Relaxed point defects in Y5Sn3Zn (P63/mcm)

Each is one defect in a periodic cell, named by the atoms that it adds and removes. Nearby atoms may have rearranged, and its site needn't be the most stable one. Unless it was free, the lattice is the bulk crystal's, which may come from another functional.

One Y vacancy (Sn18Y29Zn6), relaxed in r2SCAN:
53
Lattice="9.1352 0 -6.609 -4.5676 7.9113 -6.609 4.5676 7.9113 6.609" pbc="T T T"
Zn 5.73 7.911 -10.3
Sn -1.066 7.911 -8.391
Sn 7.357 3.084 -8.282
Y 2.321 7.911 -8.306
Sn 7.357 12.738 -8.282
Y 5.706 5.885 -8.138
Sn 8.077 7.911 -8.113
Y 5.706 9.938 -8.138
Y 9.141 5.179 -6.593
Y -0.047 5.409 -6.63
Y -0.047 10.414 -6.63
Y 9.141 10.644 -6.593
Zn -3.4 7.911 -6.262
Zn 4.503 7.911 -6.308
Y 8.037 1.893 -4.972
Sn 1.727 3.036 -4.995
Sn 1.186 7.911 -4.973
Sn 10.254 7.911 -4.96
Sn 1.727 12.786 -4.995
Y 8.037 13.93 -4.972
Sn 6.366 4.813 -4.943
Y 3.366 5.694 -4.934
Y 7.038 7.911 -4.906
Y 3.366 10.128 -4.934
Sn 6.366 11.01 -4.943
Zn 4.523 7.911 -3.489
Y 4.605 2.624 -3.314
Y 9.135 5.18 -3.316
Y -0.042 5.408 -3.293
Y -0.042 10.415 -3.293
Y 9.135 10.642 -3.316
Y 4.605 13.199 -3.314
Y 1.137 2.05 -1.808
Y 1.137 13.772 -1.808
Sn 2.8 4.827 -1.653
Y 2.188 7.911 -1.655
Sn 8.139 7.911 -1.689
Sn 2.8 10.996 -1.653
Sn 7.349 3.066 -1.646
Y 5.738 5.886 -1.636
Y 11.438 7.911 -1.621
Y 5.738 9.936 -1.636
Sn 7.349 12.757 -1.646
Y 9.18 5.304 -0.015
Y 9.18 10.519 -0.015
Zn 4.471 7.911 0.187
Y 3.312 5.665 1.634
Y 6.994 7.911 1.58
Y 3.312 10.158 1.634
Sn 1.78 2.816 1.652
Sn 10.188 7.911 1.661
Sn 1.78 13.007 1.652
Zn 4.464 7.911 2.997

One Zn vacancy (Sn18Y30Zn5), relaxed in r2SCAN:
53
Lattice="9.1352 0 -6.609 -4.5676 7.9113 -6.609 4.5676 7.9113 6.609" pbc="T T T"
Zn 4.568 7.911 -9.727
Y 5.802 5.772 -8.271
Y 2.098 7.911 -8.271
Y 5.802 10.05 -8.271
Sn 7.381 3.039 -8.248
Sn -1.059 7.911 -8.248
Sn 7.381 12.784 -8.248
Zn 4.568 7.911 -6.739
Y 4.582 2.629 -6.609
Y -0.015 5.283 -6.609
Y 7.998 1.97 -5.02
Sn 6.342 4.838 -4.954
Y 3.376 5.847 -4.973
Y -2.293 7.911 -5.02
Sn 1.019 7.911 -4.954
Y 6.951 7.911 -4.973
Y 3.376 9.975 -4.973
Sn 6.342 10.985 -4.954
Y 7.998 13.853 -5.02
Sn 1.752 3.035 -4.95
Sn 10.198 7.911 -4.95
Sn 1.752 12.788 -4.95
Y 4.568 2.654 -3.304
Y 0.014 5.283 -3.304
Y 9.121 5.283 -3.304
Zn 4.568 7.911 -3.304
Y 0.014 10.54 -3.304
Y 9.121 10.54 -3.304
Y 4.568 13.169 -3.304
Sn 7.383 3.035 -1.659
Sn 2.793 4.838 -1.655
Sn -1.063 7.911 -1.659
Sn 8.116 7.911 -1.655
Sn 2.793 10.985 -1.655
Sn 7.383 12.788 -1.659
Y 1.137 1.97 -1.589
Y 5.759 5.847 -1.636
Y 2.184 7.911 -1.636
Y 11.428 7.911 -1.589
Y 5.759 9.975 -1.636
Y 1.137 13.853 -1.589
Y 4.553 2.629 0
Y 0 5.257 0
Y 9.15 5.283 0
Y 0 10.565 0
Zn 4.568 7.911 0.13
Sn 1.754 3.039 1.639
Sn 10.194 7.911 1.639
Sn 1.754 12.784 1.639
Y 3.333 5.772 1.662
Y 7.037 7.911 1.662
Y 3.333 10.05 1.662
Zn 4.568 7.911 3.119

One Sn vacancy (Sn17Y30Zn6), relaxed in r2SCAN:
53
Lattice="9.1352 0 -6.609 -4.5676 7.9113 -6.609 4.5676 7.9113 6.609" pbc="T T T"
Zn 4.787 7.911 -10.192
Y 2.236 7.911 -8.484
Y 5.766 5.882 -8.264
Y 5.766 9.94 -8.264
Sn 7.354 3.046 -8.241
Sn -0.968 7.911 -8.2
Sn 7.354 12.777 -8.241
Y 9.122 5.243 -6.602
Zn 4.435 7.911 -6.57
Y 9.122 10.579 -6.602
Zn -4.349 7.911 -6.322
Y 7.883 2.114 -4.977
Sn 1.716 3.002 -4.954
Sn 6.235 4.906 -4.963
Y 3.202 5.875 -4.962
Y -1.732 7.911 -4.953
Y 6.936 7.911 -5.003
Y 3.202 9.948 -4.962
Sn 6.235 10.916 -4.963
Sn 1.716 12.821 -4.954
Y 7.883 13.709 -4.977
Sn 10.146 7.911 -4.921
Zn 4.444 7.911 -3.37
Y 4.542 2.68 -3.304
Y 0.007 5.199 -3.267
Y 9.124 5.26 -3.306
Y 0.007 10.624 -3.267
Y 9.124 10.562 -3.306
Y 4.542 13.142 -3.304
Sn 7.367 3.054 -1.686
Y 5.762 5.895 -1.668
Sn -0.987 7.911 -1.693
Sn 8.135 7.911 -1.678
Y 5.762 9.928 -1.668
Sn 7.367 12.768 -1.686
Y 1.188 2.021 -1.635
Sn 2.788 4.871 -1.639
Y 11.404 7.911 -1.577
Sn 2.788 10.952 -1.639
Y 1.188 13.802 -1.635
Y 2.18 7.911 -1.514
Y 4.597 2.71 -0.038
Y 9.094 5.265 -0.001
Y 9.094 10.558 -0.001
Y 4.597 13.113 -0.038
Zn 4.626 7.911 0.166
Sn 10.193 7.911 1.618
Sn 1.755 2.969 1.651
Y 3.299 5.815 1.667
Y 7.058 7.911 1.722
Y 3.299 10.007 1.667
Sn 1.755 12.853 1.651
Zn 4.58 7.911 3.168
